Relaxed structures: amorphous Al0.5P0.5O1.22N0.52 on 4H-SiC

The learned potential PET-MAD made the insulator by melting and quenching. DFT then relaxed each cell, the stacks only partly.

A periodic stack with two interfaces, and hydrogen caps where the channel is cut (Al20C120H24N24O56P20Si120), relaxed in r2SCAN:
384
Lattice="9.2284 5.328 0 -9.2284 5.328 0 0 0 47" pbc="T T T"
Si 1.532 2.694 0.015
Si -6.149 5.326 0.004
Si 4.579 2.643 0.06
Si -1.555 2.658 0.122
Si -9.177 5.349 0.07
Si 6.188 5.347 0.085
C 3.067 7.103 0.534
C -4.607 4.436 0.622
C 4.628 4.438 0.606
C -1.542 4.457 0.561
C 1.52 4.483 0.553
C -3.079 7.118 0.605
C -0.029 7.133 0.585
C -1.507 9.783 0.64
C -3.07 1.773 0.714
C 0.001 1.793 0.663
C 3.05 1.785 0.661
C -7.671 4.469 0.68
Si 0.003 1.776 2.541
Si 3.07 1.776 2.526
Si -7.683 4.446 2.535
Si -4.613 4.437 2.5
Si -1.539 4.447 2.492
Si 4.614 4.439 2.509
Si 1.533 4.455 2.474
Si -3.073 7.106 2.503
Si -0.008 7.107 2.484
Si 3.072 7.101 2.468
Si -1.529 9.765 2.527
Si 6.151 7.103 2.557
C -1.538 0.888 3.142
C 1.538 0.888 3.142
C -6.152 3.552 3.142
C -3.076 3.552 3.142
C 0 3.552 3.142
C 3.076 3.552 3.142
C 6.152 3.552 3.142
C -4.614 6.216 3.142
C -1.538 6.216 3.142
C 1.538 6.216 3.142
C 4.614 6.216 3.142
C 0 8.88 3.142
Si -1.538 0.888 5.036
Si 1.538 0.888 5.036
Si -6.152 3.552 5.036
Si -3.076 3.552 5.036
Si 0 3.552 5.036
Si 3.076 3.552 5.036
Si 6.152 3.552 5.036
Si -4.614 6.216 5.036
Si -1.538 6.216 5.036
Si 1.538 6.216 5.036
Si 4.614 6.216 5.036
Si 0 8.88 5.036
C -3.076 1.776 5.666
C 0 1.776 5.666
C 3.076 1.776 5.666
C -7.69 4.44 5.666
C -4.614 4.44 5.666
C -1.538 4.44 5.666
C 1.538 4.44 5.666
C 4.614 4.44 5.666
C 7.69 4.44 5.666
C -3.076 7.104 5.666
C 0 7.104 5.666
C 3.076 7.104 5.666
Si -3.076 1.776 7.554
Si 0 1.776 7.554
Si 3.076 1.776 7.554
Si -7.69 4.44 7.554
Si -4.614 4.44 7.554
Si -1.538 4.44 7.554
Si 1.538 4.44 7.554
Si 4.614 4.44 7.554
Si 7.69 4.44 7.554
Si -3.076 7.104 7.554
Si 0 7.104 7.554
Si 3.076 7.104 7.554
C 0 0 8.178
C -4.614 2.664 8.178
C -1.538 2.664 8.178
C 1.538 2.664 8.178
C 4.614 2.664 8.178
C -6.152 5.328 8.178
C -3.076 5.328 8.178
C 0 5.328 8.178
C 3.076 5.328 8.178
C 6.152 5.328 8.178
C -1.538 7.992 8.178
C 1.538 7.992 8.178
Si 0 0 10.071
Si -4.614 2.664 10.071
Si -1.538 2.664 10.071
Si 1.538 2.664 10.071
Si 4.614 2.664 10.071
Si -6.152 5.328 10.071
Si -3.076 5.328 10.071
Si 0 5.328 10.071
Si 3.076 5.328 10.071
Si 6.152 5.328 10.071
Si -1.538 7.992 10.071
Si 1.538 7.992 10.071
C -3.076 1.776 10.702
C 0 1.776 10.702
C 3.076 1.776 10.702
C -7.69 4.44 10.702
C -4.614 4.44 10.702
C -1.538 4.44 10.702
C 1.538 4.44 10.702
C 4.614 4.44 10.702
C 7.69 4.44 10.702
C -3.076 7.104 10.702
C 0 7.104 10.702
C 3.076 7.104 10.702
H -3.076 1.776 11.772
H 0 1.776 11.772
H 3.076 1.776 11.772
H -7.69 4.44 11.772
H -4.614 4.44 11.772
H -1.538 4.44 11.772
H 1.538 4.44 11.772
H 4.614 4.44 11.772
H 7.69 4.44 11.772
H -3.076 7.104 11.772
H 0 7.104 11.772
H 3.076 7.104 11.772
H -3.076 1.776 15.632
H 0 1.776 15.632
H 3.076 1.776 15.632
H -7.69 4.44 15.632
H -4.614 4.44 15.632
H -1.538 4.44 15.632
H 1.538 4.44 15.632
H 4.614 4.44 15.632
H 7.69 4.44 15.632
H -3.076 7.104 15.632
H 0 7.104 15.632
H 3.076 7.104 15.632
C -3.076 1.776 16.702
C 0 1.776 16.702
C 3.076 1.776 16.702
C -7.69 4.44 16.702
C -4.614 4.44 16.702
C -1.538 4.44 16.702
C 1.538 4.44 16.702
C 4.614 4.44 16.702
C 7.69 4.44 16.702
C -3.076 7.104 16.702
C 0 7.104 16.702
C 3.076 7.104 16.702
Si 0 0 17.333
Si -4.614 2.664 17.333
Si -1.538 2.664 17.333
Si 1.538 2.664 17.333
Si 4.614 2.664 17.333
Si -6.152 5.328 17.333
Si -3.076 5.328 17.333
Si 0 5.328 17.333
Si 3.076 5.328 17.333
Si 6.152 5.328 17.333
Si -1.538 7.992 17.333
Si 1.538 7.992 17.333
C 0 0 19.227
C -4.614 2.664 19.227
C -1.538 2.664 19.227
C 1.538 2.664 19.227
C 4.614 2.664 19.227
C -6.152 5.328 19.227
C -3.076 5.328 19.227
C 0 5.328 19.227
C 3.076 5.328 19.227
C 6.152 5.328 19.227
C -1.538 7.992 19.227
C 1.538 7.992 19.227
Si -3.076 1.776 19.85
Si 0 1.776 19.85
Si 3.076 1.776 19.85
Si -7.69 4.44 19.85
Si -4.614 4.44 19.85
Si -1.538 4.44 19.85
Si 1.538 4.44 19.85
Si 4.614 4.44 19.85
Si 7.69 4.44 19.85
Si -3.076 7.104 19.85
Si 0 7.104 19.85
Si 3.076 7.104 19.85
C -3.076 1.776 21.738
C 0 1.776 21.738
C 3.076 1.776 21.738
C -7.69 4.44 21.738
C -4.614 4.44 21.738
C -1.538 4.44 21.738
C 1.538 4.44 21.738
C 4.614 4.44 21.738
C 7.69 4.44 21.738
C -3.076 7.104 21.738
C 0 7.104 21.738
C 3.076 7.104 21.738
Si -1.538 0.888 22.369
Si 1.538 0.888 22.369
Si -6.152 3.552 22.369
Si -3.076 3.552 22.369
Si 0 3.552 22.369
Si 3.076 3.552 22.369
Si 6.152 3.552 22.369
Si -4.614 6.216 22.369
Si -1.538 6.216 22.369
Si 1.538 6.216 22.369
Si 4.614 6.216 22.369
Si 0 8.88 22.369
C -1.538 0.888 24.262
C 1.538 0.888 24.262
C -6.152 3.552 24.262
C -3.076 3.552 24.262
C 0 3.552 24.262
C 3.076 3.552 24.262
C 6.152 3.552 24.262
C -4.614 6.216 24.262
C -1.538 6.216 24.262
C 1.538 6.216 24.262
C 4.614 6.216 24.262
C 0 8.88 24.262
Si -3.074 1.774 24.858
Si 0.005 1.771 24.926
Si -4.625 4.435 24.898
Si -1.534 4.442 24.888
Si 1.544 4.439 24.892
Si 4.62 4.431 24.869
Si -6.158 7.091 24.929
Si -3.083 7.105 24.864
Si 0.007 7.099 24.917
Si 3.079 7.105 24.883
Si -1.538 9.762 24.888
Si 1.534 9.764 24.909
C 4.634 4.41 26.732
C -3.097 7.096 26.713
C 6.165 7.083 26.696
C -4.654 4.409 26.786
C -1.517 4.438 26.761
C 1.571 4.443 26.778
C 3.092 7.1 26.783
C -1.537 9.733 26.771
C 1.51 9.743 26.811
C 0.015 1.755 26.884
C -6.168 7.063 26.868
C 0.027 7.082 26.86
Si -3.101 5.333 27.345
Si 3.143 5.329 27.347
Si 4.656 7.956 27.348
Si -1.562 2.652 27.382
Si 0.028 5.288 27.422
Si 6.173 5.32 27.363
Si -1.566 7.947 27.402
Si -4.614 7.971 27.369
Si 1.574 7.981 27.438
Si -0.038 10.602 27.425
Si 1.563 2.691 27.496
Si -6.2 5.268 27.558
O -1.736 2.752 28.979
N -3.226 5.35 29.016
O 3.447 5.357 28.989
O 6.165 5.434 28.962
O -1.742 7.797 28.984
O 4.826 7.856 29.03
O 0.186 5.155 29.103
O -4.602 7.985 29.061
O 1.787 8.012 29.126
O -0.175 10.392 29.105
N 1.721 3.029 29.207
N -6.441 5.078 29.253
Al -3.063 3.684 29.645
Al -3.121 7.011 29.732
Al 4.896 6.155 29.9
Al 3.348 3.764 29.951
P 0.822 4.072 30.083
P 2.345 9.17 30.081
P -0.512 10.236 30.597
O -0.288 3.595 30.959
O 4.641 4.331 31.016
O -1.707 9.407 30.964
N 1.964 4.601 31.089
O 3.295 8.669 31.142
O -0.62 0.939 31.232
N 0.828 9.292 31.152
N -2.844 3.741 31.444
N -2.909 6.842 31.536
N 5.123 6.639 31.707
Al -1.343 2.497 31.775
P -3.036 5.331 32.17
N 1.505 6.902 32.233
Al -4.471 3.159 32.278
P 0.535 8.057 32.269
Al -2.394 8.466 32.309
P 4.721 5.196 32.369
O -4.48 5.078 32.586
P 1.917 5.312 32.572
O 5.83 4.382 33.105
N 3.362 5.204 33.191
O -1.891 5.27 33.191
N -0.705 8.214 33.242
O -0.833 2.45 33.457
O 0.832 4.763 33.512
O -4.112 3.006 34.035
Al -0.781 4.265 34.151
Al -0.74 7.473 34.981
Al -1.191 1.682 35.114
P -3.42 3.601 35.271
N -1.856 3.352 35.42
O -0.932 5.702 35.438
N -3.669 5.164 35.513
O 6.513 6.08 35.47
O -2.411 7.479 35.679
O 0.628 7.893 35.937
P -2.424 5.969 36.037
O 0.054 1.107 36.097
O -4.095 2.69 36.418
P 5.553 6.475 36.58
O 4.244 5.689 36.719
P 0.932 8.169 37.426
O 1.598 9.62 37.38
Al 0.716 0.636 37.589
O -2.226 5.687 37.582
O 6.104 6.335 38.011
N 1.983 7.201 38.085
N -0.483 8.175 38.235
O -4.512 5.001 38.381
O -7.102 6.469 38.444
Al 4.475 5.706 38.531
Al -6.266 4.991 38.572
O 8.738 5.37 38.805
P -3.296 5.835 38.787
N -3.663 7.359 38.786
P -0.871 9.292 39.239
O 4.376 4.18 39.316
P 2.528 7.543 39.551
O 3.877 6.832 39.691
P 5.461 3.217 39.772
O 2.725 9.06 39.779
N 6.867 4.03 39.989
N -2.64 5.334 40.118
O -0.181 4.526 40.225
O 1.63 7.015 40.681
O -0.159 9.12 40.743
P -1.367 4.958 41.001
O -1.505 1.277 41.132
O -4.14 8.116 41.25
Al 7.731 4.88 41.498
Al 0.218 7.463 41.534
O -1.938 3.701 41.883
P -5.454 7.343 41.939
N -1.03 6.129 42.085
P -1.622 2.241 42.315
O 3.131 3.122 42.848
O -4.71 6.373 42.927
O -0.254 2.238 43.046
N -2.834 1.77 43.204
O 0.406 7.796 43.233
N -1.231 9.915 43.255
O 5.527 3.943 43.601
Al -0.71 6.549 43.919
Al 3.875 3.811 44.283
P 6.856 4.232 44.296
Al 0.158 9.111 44.412
Al -4.678 6.102 44.64
Al 0.056 1.816 44.69
P 6.159 7.086 44.73
O -0.207 5.556 45.249
N -1.59 8.307 45.152
N -4.261 2.513 45.327
O 3.226 5.055 45.284
O -3.189 5.501 45.319
N 6.402 5.497 45.339
O 0.148 0.126 45.368
O -1.556 2.403 45.419
O 1.386 2.637 45.392
O -6.057 5.378 45.388
O -4.795 7.813 45.392
O 1.346 8.329 45.428
Si -3.094 5.339 46.946
Si 3.092 5.311 46.888
Si -0.029 5.391 46.871
Si -1.567 8.04 46.945
Si -4.583 2.654 46.975
Si 1.519 8.051 46.985

A periodic stack with two interfaces, and hydrogen caps where the channel is cut (Al20C120H24N24O56P20Si120), relaxed in r2SCAN:
384
Lattice="9.2284 5.328 0 -9.2284 5.328 0 0 0 46.9528" pbc="T T T"
Si -6.206 5.25 -0.002
Si -9.183 5.326 0.039
Si -3.052 5.302 0.012
Si 1.513 7.986 0.01
Si 6.134 5.348 0.099
Si 4.591 7.981 0.369
C 4.607 4.389 0.543
C -0.014 1.773 0.623
C -1.542 4.403 0.592
C 1.526 4.448 0.588
C 7.685 4.475 0.641
C -6.201 7.061 0.574
C -3.086 7.087 0.597
C -0.048 7.136 0.591
C 3.064 7.061 0.619
C -3.086 1.782 0.7
C -4.612 4.442 0.663
C 1.536 9.728 0.69
Si 0.003 1.784 2.497
Si 3.058 1.769 2.479
Si -1.529 4.431 2.494
Si 1.537 4.438 2.462
Si 4.605 4.421 2.484
Si 7.693 4.442 2.521
Si -3.073 7.102 2.501
Si -0.012 7.114 2.487
Si 3.068 7.088 2.537
Si 1.537 9.763 2.536
Si -3.068 1.779 2.582
Si -4.612 4.446 2.562
C -1.538 0.888 3.142
C 1.538 0.888 3.142
C -6.152 3.552 3.142
C -3.076 3.552 3.142
C 0 3.552 3.142
C 3.076 3.552 3.142
C 6.152 3.552 3.142
C -4.614 6.216 3.142
C -1.538 6.216 3.142
C 1.538 6.216 3.142
C 4.614 6.216 3.142
C 0 8.88 3.142
Si -1.538 0.888 5.036
Si 1.538 0.888 5.036
Si -6.152 3.552 5.036
Si -3.076 3.552 5.036
Si 0 3.552 5.036
Si 3.076 3.552 5.036
Si 6.152 3.552 5.036
Si -4.614 6.216 5.036
Si -1.538 6.216 5.036
Si 1.538 6.216 5.036
Si 4.614 6.216 5.036
Si 0 8.88 5.036
C -3.076 1.776 5.666
C 0 1.776 5.666
C 3.076 1.776 5.666
C -7.69 4.44 5.666
C -4.614 4.44 5.666
C -1.538 4.44 5.666
C 1.538 4.44 5.666
C 4.614 4.44 5.666
C 7.69 4.44 5.666
C -3.076 7.104 5.666
C 0 7.104 5.666
C 3.076 7.104 5.666
Si -3.076 1.776 7.554
Si 0 1.776 7.554
Si 3.076 1.776 7.554
Si -7.69 4.44 7.554
Si -4.614 4.44 7.554
Si -1.538 4.44 7.554
Si 1.538 4.44 7.554
Si 4.614 4.44 7.554
Si 7.69 4.44 7.554
Si -3.076 7.104 7.554
Si 0 7.104 7.554
Si 3.076 7.104 7.554
C 0 0 8.178
C -4.614 2.664 8.178
C -1.538 2.664 8.178
C 1.538 2.664 8.178
C 4.614 2.664 8.178
C -6.152 5.328 8.178
C -3.076 5.328 8.178
C 0 5.328 8.178
C 3.076 5.328 8.178
C 6.152 5.328 8.178
C -1.538 7.992 8.178
C 1.538 7.992 8.178
Si 0 0 10.071
Si -4.614 2.664 10.071
Si -1.538 2.664 10.071
Si 1.538 2.664 10.071
Si 4.614 2.664 10.071
Si -6.152 5.328 10.071
Si -3.076 5.328 10.071
Si 0 5.328 10.071
Si 3.076 5.328 10.071
Si 6.152 5.328 10.071
Si -1.538 7.992 10.071
Si 1.538 7.992 10.071
C -3.076 1.776 10.702
C 0 1.776 10.702
C 3.076 1.776 10.702
C -7.69 4.44 10.702
C -4.614 4.44 10.702
C -1.538 4.44 10.702
C 1.538 4.44 10.702
C 4.614 4.44 10.702
C 7.69 4.44 10.702
C -3.076 7.104 10.702
C 0 7.104 10.702
C 3.076 7.104 10.702
H -3.076 1.776 11.772
H 0 1.776 11.772
H 3.076 1.776 11.772
H -7.69 4.44 11.772
H -4.614 4.44 11.772
H -1.538 4.44 11.772
H 1.538 4.44 11.772
H 4.614 4.44 11.772
H 7.69 4.44 11.772
H -3.076 7.104 11.772
H 0 7.104 11.772
H 3.076 7.104 11.772
H -3.076 1.776 15.632
H 0 1.776 15.632
H 3.076 1.776 15.632
H -7.69 4.44 15.632
H -4.614 4.44 15.632
H -1.538 4.44 15.632
H 1.538 4.44 15.632
H 4.614 4.44 15.632
H 7.69 4.44 15.632
H -3.076 7.104 15.632
H 0 7.104 15.632
H 3.076 7.104 15.632
C -3.076 1.776 16.702
C 0 1.776 16.702
C 3.076 1.776 16.702
C -7.69 4.44 16.702
C -4.614 4.44 16.702
C -1.538 4.44 16.702
C 1.538 4.44 16.702
C 4.614 4.44 16.702
C 7.69 4.44 16.702
C -3.076 7.104 16.702
C 0 7.104 16.702
C 3.076 7.104 16.702
Si 0 0 17.333
Si -4.614 2.664 17.333
Si -1.538 2.664 17.333
Si 1.538 2.664 17.333
Si 4.614 2.664 17.333
Si -6.152 5.328 17.333
Si -3.076 5.328 17.333
Si 0 5.328 17.333
Si 3.076 5.328 17.333
Si 6.152 5.328 17.333
Si -1.538 7.992 17.333
Si 1.538 7.992 17.333
C 0 0 19.227
C -4.614 2.664 19.227
C -1.538 2.664 19.227
C 1.538 2.664 19.227
C 4.614 2.664 19.227
C -6.152 5.328 19.227
C -3.076 5.328 19.227
C 0 5.328 19.227
C 3.076 5.328 19.227
C 6.152 5.328 19.227
C -1.538 7.992 19.227
C 1.538 7.992 19.227
Si -3.076 1.776 19.85
Si 0 1.776 19.85
Si 3.076 1.776 19.85
Si -7.69 4.44 19.85
Si -4.614 4.44 19.85
Si -1.538 4.44 19.85
Si 1.538 4.44 19.85
Si 4.614 4.44 19.85
Si 7.69 4.44 19.85
Si -3.076 7.104 19.85
Si 0 7.104 19.85
Si 3.076 7.104 19.85
C -3.076 1.776 21.738
C 0 1.776 21.738
C 3.076 1.776 21.738
C -7.69 4.44 21.738
C -4.614 4.44 21.738
C -1.538 4.44 21.738
C 1.538 4.44 21.738
C 4.614 4.44 21.738
C 7.69 4.44 21.738
C -3.076 7.104 21.738
C 0 7.104 21.738
C 3.076 7.104 21.738
Si -1.538 0.888 22.369
Si 1.538 0.888 22.369
Si -6.152 3.552 22.369
Si -3.076 3.552 22.369
Si 0 3.552 22.369
Si 3.076 3.552 22.369
Si 6.152 3.552 22.369
Si -4.614 6.216 22.369
Si -1.538 6.216 22.369
Si 1.538 6.216 22.369
Si 4.614 6.216 22.369
Si 0 8.88 22.369
C -1.538 0.888 24.262
C 1.538 0.888 24.262
C -6.152 3.552 24.262
C -3.076 3.552 24.262
C 0 3.552 24.262
C 3.076 3.552 24.262
C 6.152 3.552 24.262
C -4.614 6.216 24.262
C -1.538 6.216 24.262
C 1.538 6.216 24.262
C 4.614 6.216 24.262
C 0 8.88 24.262
Si -3.066 1.779 24.876
Si 0.003 1.774 24.889
Si 3.078 1.781 24.915
Si -7.676 4.441 24.925
Si -4.618 4.439 24.907
Si -1.543 4.442 24.876
Si 1.542 4.435 24.893
Si 4.615 4.432 24.879
Si 7.691 4.441 24.915
Si -3.069 7.103 24.893
Si -0.01 7.106 24.861
Si 3.069 7.109 24.873
C -3.055 1.792 26.75
C -1.539 4.446 26.735
C -0.015 7.112 26.715
C 0.011 1.778 26.755
C 3.094 1.805 26.831
C -7.651 4.441 26.841
C -4.607 4.435 26.811
C 1.548 4.444 26.822
C 4.624 4.437 26.757
C 7.698 4.45 26.846
C -3.056 7.102 26.769
C 3.06 7.114 26.757
Si -0.025 5.347 27.335
Si 4.626 7.982 27.325
Si -1.519 2.685 27.39
Si 1.527 2.661 27.419
Si -9.195 5.346 27.449
Si -3.056 5.316 27.425
Si 3.101 5.343 27.35
Si 6.15 5.362 27.381
Si -4.56 7.999 27.414
Si -1.525 7.981 27.433
Si 1.5 7.976 27.373
Si -6.09 5.361 27.548
O -1.405 2.826 28.992
O -9.021 5.438 29.048
O -3.143 5.354 29.03
O 3.32 5.509 29.015
O 1.211 7.73 29.013
O 4.63 7.67 28.971
O 1.339 2.649 29.131
N -0.056 5.436 29.07
N 5.915 5.38 29.111
O -4.279 7.97 29.095
N -5.993 5.648 29.244
N -1.396 7.919 29.209
P 4.614 6.232 29.59
P -0.077 6.992 29.627
Al -0.112 3.663 29.77
Al -7.644 6.169 29.816
Al -4.342 6.252 29.919
Al 6.222 3.7 29.978
O 4.385 6.464 31.054
O 0.2 6.823 31.093
O -0.134 3.247 31.483
O -7.779 5.938 31.521
O -3.555 6.627 31.506
N 5.73 4.159 31.647
O -3.038 3.929 32.43
O 0.813 8.964 32.411
Al 4.955 5.576 32.473
P -8.135 5.086 32.731
Al -2.524 5.698 32.657
Al 0.161 7.356 32.745
Al -3.038 8.228 32.768
P -0.306 3.675 32.933
O -0.791 5.109 32.968
O -1.577 7.337 33.001
O -0.158 0.345 33.372
O 5.769 6.904 33.383
O 1.154 3.578 33.521
O 3.496 5.432 33.522
P -2.912 2.962 33.6
O -6.956 5.175 33.708
O 1.366 6.673 33.849
N -1.275 2.778 33.898
O -3.627 5.978 34.044
O 6.296 3.956 34.235
O 3.238 2.627 34.596
P 2.532 5.99 34.569
Al -0.479 1.298 34.79
O -3.617 3.591 34.854
P 1.838 3.185 34.957
Al -6.484 6.239 34.99
P -3.765 5.181 35.383
N 1.121 1.875 35.525
P 6.849 4.266 35.603
N 1.915 4.701 35.606
O 7.777 5.471 35.673
O -5.265 5.303 35.774
N 3.146 6.745 35.83
O -1.773 8.381 36.3
O 5.558 4.746 36.375
N -2.746 5.46 36.47
P 2.609 5.73 36.959
Al -2.511 7.003 37.245
O -4.045 7.981 37.7
P 5.008 4.17 37.757
O 1.49 6.429 37.783
N 3.607 4.885 37.89
O -1.286 6.657 38.54
O 6.172 4.673 38.732
Al 0.294 7.454 38.721
O -0.605 9.166 38.94
P -1.907 9.397 39.725
Al -1.838 6.433 40.248
O -2.39 8.103 40.347
O 4.198 3.632 40.376
O 0.925 7.403 40.359
N 2.007 5.064 40.617
O -3.266 5.549 40.634
O -1.045 2.957 40.767
P 3.51 4.838 40.841
O 7.32 5.142 40.8
N -0.491 5.531 41.152
P 1.011 6.133 41.259
O -4.389 3.576 41.494
N 4.417 5.915 41.567
P -0.842 3.994 41.781
P -3.58 4.805 41.929
Al 6.116 5.27 42.123
Al 4.462 7.514 42.444
N -2.214 4.394 42.706
O 1.459 6.505 42.686
O 1.051 1.415 42.938
O -4.428 5.699 42.854
O -1.145 8.187 42.985
O 2.717 3.263 43.058
N 0.127 3.773 43.086
O 6.026 6.917 43.199
N 5.642 3.916 43.346
O 1.656 9.505 43.264
P 1.329 2.776 43.603
N 7.751 5.311 43.621
Al -8.824 5.338 43.703
O 3.715 8.197 43.842
P -2.078 8.961 43.824
Al 3.958 3.856 44.169
Al -1.256 4.316 44.328
Al 1.452 6.13 44.443
P 6.934 6.542 44.416
P 2.519 8.986 44.415
Al -4.614 5.938 44.548
N 3.059 5.245 45.083
N -1.741 2.537 45.157
N 1.379 2.68 45.162
N -6.055 4.944 45.243
N -0.129 5.47 45.211
O -4.771 7.666 45.245
O -3.137 5.274 45.319
N 1.656 7.916 45.267
O -1.983 8.428 45.324
O -8.974 5.269 45.427
O 6.065 5.731 45.433
Si 1.482 2.679 46.802
Si 3.064 5.273 46.785
Si -1.542 2.62 46.928
Si -0.026 5.349 46.877
Si -4.659 7.904 46.927
Si -1.596 8.06 46.91
